Relaxed structures from a DFT study of a free-standing (101) film of 2 cation layers cut from tetragonal (P42/nmc) HfO2; indexed on a 3.6 × 3.6 × 5.2 Å cell, with 4 H2O taken up on each face per 45 Å² cell

They can include metastable forms, forms that only their symmetry keeps from distorting, and reference structures, such as a clean host or a free molecule. Many lattices were held, and may come from another functional. Learned potentials proposed many of the starting structures, and made any amorphous part.

A film (16 H, 8 Hf and 24 O atoms), relaxed in r2SCAN+rVV10:
48
Lattice="7.1306 0 0 3.5653 6.2695 0 0 0 22.9" pbc="T T F"
O 7.167 2.867 7.006
H 7.977 2.423 7.342
H 4.913 0.699 7.402
H 5.935 2.027 7.352
H 7.174 3.794 7.356
H 2.599 3.925 7.359
H 3.963 3.232 7.506
O 3.521 4.096 7.595
H 1.362 0.555 7.745
O 5.103 1.58 7.769
O 2.024 1.199 8.032
H 6.671 6.025 8.001
O 7.327 5.347 8.252
O 7.116 0.203 9.366
O 8.898 3.528 9.519
O 5.28 3.626 9.555
Hf 5.442 1.449 9.948
Hf 3.485 4.524 9.922
Hf 1.669 1.455 10.07
Hf 7.13 4.444 10.127
O 3.573 1.957 10.513
O 7.075 2.366 10.697
O 8.621 5.841 10.67
O 5.603 5.827 10.934
O 3.307 4.33 11.965
O 5.4 1.521 12.201
O 7.419 4.316 12.229
O 1.772 1.931 12.386
Hf 3.676 2.433 12.828
Hf 8.91 5.713 12.772
Hf 7.034 2.439 12.95
Hf 5.425 5.634 12.977
O 7.195 0.262 13.343
O 3.577 0.36 13.38
O 5.359 3.685 13.533
O 8.713 4.81 14.647
O 3.321 2.689 14.866
H 9.369 4.133 14.898
O 7.372 2.308 15.129
H 3.982 3.333 15.154
O 5.388 6.063 15.303
H 1.379 0.657 15.392
H 5.301 0.095 15.545
H 6.54 1.862 15.547
H 7.563 3.189 15.496
H 6.31 6.234 15.54
H 4.498 1.466 15.558
O 5.308 1.022 15.894

A film (16 H, 8 Hf and 24 O atoms), relaxed in r2SCAN+rVV10:
48
Lattice="7.1306 0 0 3.5653 6.2695 0 0 0 22.8" pbc="T T F"
O 7.383 3.408 6.984
H 5.612 0.948 7.104
H 6.182 2.442 7.334
H 8.137 2.887 7.333
H 7.52 4.316 7.315
H 4.317 3.717 7.356
H 1.456 0.842 7.532
O 5.463 1.772 7.584
H 2.952 3.052 7.552
O 3.398 3.927 7.566
O 2.052 1.477 7.948
H 3.309 0.223 8.112
O 7.549 5.942 8.557
O 7.163 0.18 9.176
O 5.311 3.696 9.386
O 8.884 3.575 9.542
Hf 5.4 1.359 9.77
Hf 3.508 4.552 9.862
Hf 1.633 1.473 10.039
Hf 7.102 4.468 10.077
O 3.603 1.956 10.478
O 7.011 2.327 10.548
O 8.782 5.823 10.718
O 5.522 5.846 10.879
O 3.391 4.3 11.921
O 7.262 4.323 12.083
O 5.469 1.55 12.252
O 1.745 1.92 12.323
Hf 8.942 5.678 12.724
Hf 3.716 2.403 12.76
Hf 5.405 5.594 12.938
Hf 7.078 2.516 13.031
O 3.595 0.301 13.258
O 7.167 0.18 13.415
O 5.316 3.696 13.625
O 8.495 4.205 14.245
H 9.17 3.654 14.688
O 3.297 2.399 14.852
H 2.397 0.827 15.247
O 7.017 2.104 15.216
O 5.516 6.221 15.234
H 3.893 3.034 15.267
H 1.033 0.162 15.446
H 4.342 0.989 15.467
H 6.297 1.434 15.466
H 8.526 5.829 15.484
H 6.867 2.929 15.696
O 5.097 0.468 15.816

A film (16 H, 8 Hf and 24 O atoms), relaxed in r2SCAN+rVV10:
48
Lattice="7.1306 0 0 3.5653 6.2695 0 0 0 22.8" pbc="T T F"
H 1.783 1.138 7.018
H 5.346 1.139 7.022
H 2.813 3.225 7.503
H 4.32 3.221 7.505
H 6.377 3.219 7.507
H 7.884 3.22 7.506
O 3.568 3.849 7.606
O 7.131 3.845 7.609
O 1.786 1.821 7.69
O 5.346 1.822 7.695
H 3.566 6.028 7.937
H 7.132 6.031 7.94
O 3.567 6.242 8.876
O 7.131 6.241 8.88
O 5.347 3.588 9.574
O 8.916 3.588 9.57
Hf 1.785 1.415 9.735
Hf 5.348 1.416 9.741
Hf 3.566 4.399 10.012
Hf 7.132 4.393 10.012
O 3.565 2.086 10.431
O 7.133 2.089 10.419
O 5.347 5.867 10.764
O 8.917 5.865 10.764
O 3.566 4.287 12.034
O 7.133 4.283 12.033
O 1.781 1.793 12.375
O 5.352 1.794 12.369
Hf 5.349 5.756 12.785
Hf 8.916 5.754 12.786
Hf 3.567 2.465 13.053
Hf 7.132 2.467 13.065
O 3.568 0.294 13.22
O 7.132 0.294 13.229
O 5.352 3.91 13.919
O 8.913 3.91 13.92
H 5.35 4.121 14.858
H 8.915 4.121 14.859
O 3.569 2.059 15.099
O 7.132 2.06 15.109
O 1.787 0.035 15.189
O 5.346 0.035 15.19
H 1.033 0.661 15.293
H 2.54 0.662 15.29
H 4.595 0.665 15.289
H 6.102 0.657 15.295
H 3.57 2.744 15.77
H 7.134 2.743 15.782

A film (16 H, 8 Hf and 24 O atoms), relaxed in r2SCAN+rVV10:
48
Lattice="7.1306 0 0 3.5653 6.2695 0 0 0 23.3" pbc="T T F"
O 6.461 3.404 6.999
H 1.667 1.002 7.073
H 7.315 2.952 7.165
H 6.541 4.266 7.435
H 4.331 3.47 7.468
H 2.83 2.932 7.579
O 1.571 1.748 7.675
H 5.649 1.837 7.681
O 3.454 3.66 7.83
H 3.896 0.119 8.338
O 5.415 1.119 8.294
H 6.773 0.034 8.492
O 6.711 5.954 8.795
O 3.858 5.979 9.158
O 8.589 3.568 9.545
Hf 1.667 1.273 9.687
O 5.334 3.614 9.914
Hf 3.298 4.191 10.096
Hf 5.323 1.557 10.286
O 3.387 2.068 10.308
Hf 7.017 4.595 10.345
O 7.246 1.924 10.879
O 8.79 5.838 10.882
O 5.643 6.029 11.18
O 3.259 4.121 12.12
O 5.221 1.959 12.419
O 7.243 4.312 12.418
O 1.95 1.812 12.992
Hf 7.144 2.323 13.014
Hf 9.017 5.554 12.955
Hf 5.606 5.96 13.203
O 7.134 0.266 13.385
Hf 3.671 2.607 13.613
O 3.88 0.314 13.754
O 5.043 4.172 14.142
O 9.322 4.196 14.505
H 5.693 3.848 14.808
O 7.052 2.761 15.006
H 8.571 3.761 14.962
O 1.885 0.22 15.469
H 6.82 2.043 15.619
O 3.769 2.133 15.625
H 2.51 0.949 15.721
H 1.009 0.41 15.833
H 9.494 5.882 15.865
H 5.155 0.927 16.135
H 3.673 2.878 16.227
O 6.01 0.474 16.301
